Relaxed structures: Pn-3m Cu2O(110) on I4/mmm Ba3In2O6(001)

2 cells of Cu2O(110) on 3 of Ba3In2O6(001), with [001] along [010]; the film is strained by +4.9% and −1.1% in the plane and −3.4% along its normal. The learned potential PET-MAD placed the film on the substrate, for up to three pairs of terminations. DFT then relaxed up to 6 Å on each side of the interface, with the rest of the substrate held and the rest of the film rigid, and the same atoms of each slab alone.

The interface (27 Ba, 64 Cu, 18 In and 86 O atoms), relaxed in r2SCAN+rVV10:
195
Lattice="4.1927 0 0 0 12.5782 0 0 0 67.2" pbc="T T F"
O 2.092 2.101 6.775
O 2.092 6.294 6.775
O 2.092 10.487 6.775
Ba 0.002 4.19 7.096
Ba 0.002 8.383 7.096
Ba 0.002 12.575 7.096
In 2.096 2.098 8.834
In 2.096 6.29 8.834
In 2.096 10.483 8.834
O 2.096 0.001 9.234
O 4.192 2.096 9.231
O 2.096 4.193 9.234
O 4.192 6.288 9.231
O 2.096 8.386 9.234
O 4.192 10.481 9.231
Ba 4.192 -0.001 11.042
Ba 4.192 4.191 11.042
Ba 4.192 8.384 11.042
O 2.096 0 12.856
O 0 2.096 12.856
O 2.096 4.193 12.856
O 0 6.289 12.856
O 2.096 8.386 12.856
O 0 10.482 12.856
In 2.096 2.096 13.25
In 2.096 6.289 13.25
In 2.096 10.482 13.25
Ba 0 0 14.995
Ba 0 4.193 14.995
Ba 0 8.386 14.995
O 2.096 2.096 15.332
O 2.096 6.289 15.332
O 2.096 10.482 15.332
O 0 0 17.54
O 0 4.193 17.54
O 0 8.386 17.54
Ba 2.096 2.096 17.878
Ba 2.096 6.289 17.878
Ba 2.096 10.482 17.878
In 0 0 19.622
In 0 4.193 19.622
In 0 8.385 19.622
O 2.096 0 20.017
O 0 2.096 20.017
O 2.096 4.193 20.017
O 0 6.289 20.017
O 2.096 8.386 20.017
O 0 10.482 20.017
Ba 2.096 2.096 21.823
Ba 2.096 6.289 21.823
Ba 2.096 10.482 21.823
O 2.096 0 23.629
O 0 2.096 23.629
O 2.096 4.193 23.629
O 0 6.289 23.629
O 2.096 8.386 23.629
O 0 10.482 23.629
In 0 0 24.023
In 0 4.193 24.023
In 0 8.386 24.023
Ba 2.096 2.096 25.767
Ba 2.096 6.289 25.767
Ba 2.096 10.482 25.767
O 0 0 26.105
O 0 4.193 26.105
O 0 8.385 26.105
O 2.096 2.096 28.313
O 2.096 6.289 28.313
O 2.096 10.482 28.313
Ba 0 0 28.651
Ba 0 4.193 28.651
Ba 0 8.386 28.651
In 2.096 2.096 30.395
In 2.096 6.289 30.395
In 2.096 10.482 30.395
O 2.096 0 30.789
O 0 2.096 30.789
O 2.096 4.193 30.789
O 0 6.289 30.789
O 2.096 8.386 30.789
O 0 10.482 30.789
Ba 4.178 4.175 32.549
Ba 4.188 8.416 32.604
Ba 0.009 12.556 32.626
O 4.124 6.252 34.312
O 0.005 2.103 34.414
O 2.074 4.168 34.351
O 2.102 8.388 34.378
O 0.037 10.513 34.372
O 2.115 12.567 34.507
In 2.017 6.297 34.644
In 2.092 2.089 34.739
In 2.119 10.447 34.83
Ba 4.079 4.335 36.456
Ba 4.143 0.085 36.704
O 1.991 6.201 36.693
O 2.339 2.05 36.811
Ba 3.944 8.009 36.808
O 2.594 10.451 36.863
Cu 1.848 2.762 38.39
Cu 1.867 10.28 38.473
O 3.257 0.49 39.356
O 3.561 6.944 39.382
O 0.953 3.658 39.73
Cu 0.206 5.357 39.73
Cu 4.076 2.099 39.776
Cu 0.011 11.605 39.92
Cu 0.233 8.441 39.963
O 1.058 10.084 40.079
Cu 2.236 0.569 40.886
Cu 2.45 6.843 40.859
Cu 2.233 3.701 41.07
Cu 2.429 10.026 41.294
O 3.473 3.741 42.448
O 1.381 6.791 42.392
O 1.27 0.625 42.467
Cu 0.258 2.171 42.5
Cu 0.324 5.273 42.456
Cu 0.429 8.367 42.585
O 3.684 9.965 42.635
Cu 0.363 11.598 42.608
Cu 2.393 0.562 43.924
Cu 2.392 3.706 43.925
Cu 2.393 6.851 43.924
Cu 2.392 9.995 43.925
O 3.521 0.562 45.372
Cu 0.298 2.132 45.373
O 1.263 3.706 45.372
Cu 0.297 5.28 45.372
O 3.521 6.851 45.372
Cu 0.298 8.421 45.373
O 1.263 9.995 45.372
Cu 0.297 11.569 45.372
Cu 2.392 0.562 46.819
Cu 2.393 3.706 46.819
Cu 2.392 6.851 46.819
Cu 2.393 9.996 46.819
O 1.263 0.562 48.267
Cu 0.297 2.136 48.267
O 3.521 3.706 48.267
Cu 0.298 5.276 48.268
O 1.263 6.851 48.267
Cu 0.297 8.425 48.267
O 3.521 9.995 48.267
Cu 0.298 11.565 48.268
Cu 2.393 0.562 49.714
Cu 2.392 3.706 49.714
Cu 2.393 6.851 49.714
Cu 2.392 9.995 49.714
O 3.521 0.562 51.162
Cu 0.298 2.132 51.162
O 1.263 3.706 51.162
Cu 0.297 5.28 51.161
O 3.521 6.851 51.162
Cu 0.298 8.421 51.162
O 1.263 9.995 51.162
Cu 0.297 11.569 51.161
Cu 2.392 0.562 52.609
Cu 2.393 3.706 52.608
Cu 2.392 6.851 52.609
Cu 2.393 9.996 52.608
O 1.263 0.562 54.056
Cu 0.297 2.136 54.056
O 3.521 3.706 54.056
Cu 0.298 5.276 54.057
O 1.263 6.851 54.056
Cu 0.297 8.425 54.056
O 3.521 9.995 54.056
Cu 0.298 11.565 54.057
Cu 2.393 0.562 55.503
Cu 2.392 3.706 55.504
Cu 2.393 6.851 55.503
Cu 2.392 9.995 55.504
O 3.541 0.569 56.913
Cu 0.358 2.125 56.94
Cu 0.354 5.298 56.938
O 3.541 6.858 56.913
Cu 0.358 8.414 56.94
Cu 0.354 11.587 56.938
O 1.321 3.712 56.98
O 1.321 10.002 56.98
Cu 2.228 0.563 58.232
Cu 2.228 6.852 58.232
Cu 2.511 3.713 58.411
Cu 2.511 10.002 58.411
Cu 0.541 2.231 59.702
Cu 0.54 5.196 59.705
Cu 0.541 8.52 59.702
Cu 0.54 11.486 59.705
O 3.707 3.714 59.781
O 3.707 10.003 59.781
O 1.363 0.569 59.931
O 1.363 6.858 59.931
Cu 3.201 0.571 60.449
Cu 3.201 6.86 60.449

The strained slab of Pn-3m Cu2O(110) alone (64 Cu and 32 O atoms), relaxed in r2SCAN+rVV10:
96
Lattice="4.1927 0 0 0 12.5782 0 0 0 34.56" pbc="T T F"
Cu 3.012 9.741 6.571
Cu 2.476 2.074 6.659
O 1.169 9.966 7.012
O 1.441 3.582 7.093
O 3.51 0.57 7.168
O 3.754 6.707 7.198
Cu 0.29 11.591 7.238
Cu 0.538 5.181 7.328
Cu 0.492 8.244 7.262
Cu 0.377 2.102 7.649
Cu 2.374 0.412 8.638
Cu 2.509 3.766 8.608
Cu 2.571 6.767 8.583
Cu 2.05 10.048 8.74
O 1.354 6.882 9.996
Cu 0.289 8.403 10.021
O 3.429 9.942 10.007
O 1.22 0.491 10.089
O 3.588 3.724 10.121
Cu 0.397 5.291 10.063
Cu 0.225 11.506 10.069
Cu 0.31 2.112 10.184
Cu 2.387 0.543 11.499
Cu 2.386 3.688 11.5
Cu 2.387 6.833 11.499
Cu 2.386 9.977 11.5
O 3.515 0.543 12.947
Cu 0.293 2.113 12.948
O 1.257 3.688 12.947
Cu 0.291 5.262 12.947
O 3.515 6.832 12.947
Cu 0.293 8.402 12.948
O 1.257 9.977 12.947
Cu 0.291 11.551 12.947
Cu 2.386 0.543 14.394
Cu 2.387 3.688 14.394
Cu 2.386 6.832 14.394
Cu 2.387 9.977 14.394
O 1.257 0.543 15.842
Cu 0.291 2.117 15.841
O 3.515 3.688 15.842
Cu 0.293 5.258 15.842
O 1.257 6.832 15.842
Cu 0.291 8.406 15.841
O 3.515 9.977 15.842
Cu 0.293 11.547 15.842
Cu 2.387 0.543 17.288
Cu 2.386 3.688 17.289
Cu 2.387 6.833 17.288
Cu 2.386 9.977 17.289
O 3.515 0.543 18.737
Cu 0.293 2.113 18.737
O 1.257 3.688 18.736
Cu 0.291 5.262 18.736
O 3.515 6.832 18.737
Cu 0.293 8.402 18.737
O 1.257 9.977 18.736
Cu 0.291 11.551 18.736
Cu 2.386 0.543 20.184
Cu 2.387 3.688 20.183
Cu 2.386 6.832 20.184
Cu 2.387 9.977 20.183
O 1.257 0.543 21.631
Cu 0.291 2.117 21.631
O 3.515 3.688 21.631
Cu 0.293 5.258 21.632
O 1.257 6.832 21.631
Cu 0.291 8.406 21.631
O 3.515 9.977 21.631
Cu 0.293 11.547 21.632
Cu 2.387 0.543 23.078
Cu 2.386 3.688 23.078
Cu 2.387 6.833 23.078
Cu 2.386 9.977 23.078
O 3.536 0.55 24.488
Cu 0.352 2.106 24.515
Cu 0.348 5.279 24.512
O 3.536 6.839 24.488
Cu 0.352 8.395 24.515
Cu 0.348 11.568 24.512
O 1.315 3.694 24.555
O 1.315 9.983 24.555
Cu 2.223 0.544 25.806
Cu 2.223 6.833 25.806
Cu 2.506 3.694 25.986
Cu 2.506 9.983 25.986
Cu 0.535 2.213 27.277
Cu 0.534 5.178 27.28
Cu 0.535 8.502 27.277
Cu 0.534 11.467 27.28
O 3.702 3.695 27.356
O 3.702 9.984 27.356
O 1.358 0.55 27.506
O 1.358 6.839 27.506
Cu 3.196 0.552 28.024
Cu 3.196 6.841 28.024
